Relaxed structures: Rb2RuI6

Films of Rb2RuI6 with (111) faces were cut to different thicknesses. Each has the bulk's composition, and bare surfaces. Indices refer to the conventional cell of the ordered crystal (Fm-3m). The in-plane lattice was held at the bulk's, and all atoms relaxed.

Rb2RuI6 (Fm-3m), spin-polarized, relaxed in PBEsol:
{"group": "Fm-3m", "cell": {"a": 11.01}, "sites": [["I", "24e", 0, 0, 0.2429], ["Rb", "8c", 0.25, 0.25, 0.25], ["Ru", "4a", 0, 0, 0]]}

The (111) surface of Rb2RuI6 (Fm-3m), 6.4 Å film, spin-polarized, relaxed in r2SCAN:
9
Lattice="8.0009 0 0 -4.0005 6.929 0 0 0 16.1784" pbc="T T F"
I 4 0.098 6.51
I 2.085 3.415 6.51
I 5.916 3.415 6.51
Rb 0 0 6.777
Ru 4 2.31 8.089
Rb 0 4.619 9.402
I 2.085 1.204 9.669
I 5.916 1.204 9.669
I 4 4.521 9.669

The (111) surface of Rb2RuI6 (Fm-3m), 6.4 Å film, spin-polarized, relaxed in PBEsol:
9
Lattice="7.7856 0 0 -3.8928 6.7425 0 0 0 16.1784" pbc="T T F"
I 3.893 0.069 6.525
I 2.006 3.337 6.525
I 5.78 3.337 6.525
Rb 0 0 6.773
Ru 3.893 2.247 8.089
Rb 0 4.495 9.406
I 2.006 1.158 9.653
I 5.78 1.158 9.653
I 3.893 4.426 9.653

The (111) surface of Rb2RuI6 (Fm-3m), 12.7 Å film, spin-polarized, relaxed in r2SCAN:
18
Lattice="8.0009 0 0 -4.0005 6.929 0 0 0 22.5353" pbc="T T F"
I 4 0.079 6.404
I 2.069 3.425 6.404
I 5.932 3.425 6.404
Rb 0 0 6.665
Ru 4 2.31 7.929
I 2.095 1.21 9.543
I 5.906 1.21 9.543
I 4 4.51 9.543
Rb 0 4.619 9.614
Rb 4 2.31 12.921
I 0 2.419 12.992
I -1.905 5.719 12.992
I 1.905 5.719 12.992
Ru 0 4.619 14.606
Rb 0 0 15.87
I -1.932 3.504 16.132
I 1.932 3.504 16.132
I 0 6.85 16.132

The (111) surface of Rb2RuI6 (Fm-3m), 12.7 Å film, spin-polarized, relaxed in PBEsol:
18
Lattice="7.7856 0 0 -3.8928 6.7425 0 0 0 22.5353" pbc="T T F"
I 3.893 0.05 6.496
I 1.989 3.346 6.496
I 5.796 3.346 6.496
Rb 0 0 6.727
Ru 3.893 2.247 8.014
I 2.014 1.163 9.601
I 5.771 1.163 9.601
I 3.893 4.417 9.601
Rb 0 4.495 9.643
Rb 3.893 2.247 12.892
I 0 2.326 12.935
I -1.879 5.58 12.935
I 1.879 5.58 12.935
Ru 0 4.495 14.521
Rb 0 0 15.808
I -1.903 3.396 16.04
I 1.903 3.396 16.04
I 0 6.693 16.04

The (111) surface of Rb2RuI6 (Fm-3m), 19.1 Å film, spin-polarized, relaxed in r2SCAN:
27
Lattice="8.0009 0 0 -4.0005 6.929 0 0 0 28.8922" pbc="T T F"
I 4 0.079 6.295
I 2.069 3.425 6.295
I 5.932 3.425 6.295
Rb 0 0 6.557
Ru 4 2.31 7.821
I 2.095 1.21 9.434
I 5.906 1.21 9.434
I 4 4.51 9.434
Rb 0 4.619 9.521
Rb 4 2.31 12.803
I 0 2.401 12.886
I -1.921 5.729 12.886
I 1.921 5.729 12.886
Ru 0 4.619 14.446
I -1.921 3.51 16.006
I 1.921 3.51 16.006
I 0 6.838 16.006
Rb 0 0 16.089
Rb 0 4.619 19.371
I 1.905 1.1 19.459
I 6.096 1.1 19.459
I 4 4.729 19.459
Ru 0 0 21.072
Rb 4 2.31 22.335
I 0 2.23 22.597
I -2.069 5.814 22.597
I 2.069 5.814 22.597

The (111) surface of Rb2RuI6 (Fm-3m), 19.1 Å film, spin-polarized, relaxed in PBEsol:
27
Lattice="7.7856 0 0 -3.8928 6.7425 0 0 0 28.8922" pbc="T T F"
I 3.893 0.05 6.487
I 1.99 3.346 6.487
I 5.796 3.346 6.487
Rb 0 0 6.711
Ru 3.893 2.247 8.006
I 2.014 1.163 9.588
I 5.772 1.163 9.588
I 3.893 4.417 9.588
Rb 0 4.495 9.622
Rb 3.893 2.247 12.846
I 0 2.308 12.906
I -1.894 5.589 12.906
I 1.894 5.589 12.906
Ru 0 4.495 14.446
Rb 0 0 16.046
I -1.894 3.401 15.986
I 1.894 3.401 15.986
I 0 6.682 15.986
I 1.879 1.085 19.304
I 5.907 1.085 19.304
Rb 0 4.495 19.27
I 3.893 4.573 19.304
Ru 0 0 20.886
Rb 3.893 2.247 22.181
I 0 2.197 22.405
I -1.99 5.644 22.405
I 1.99 5.644 22.405
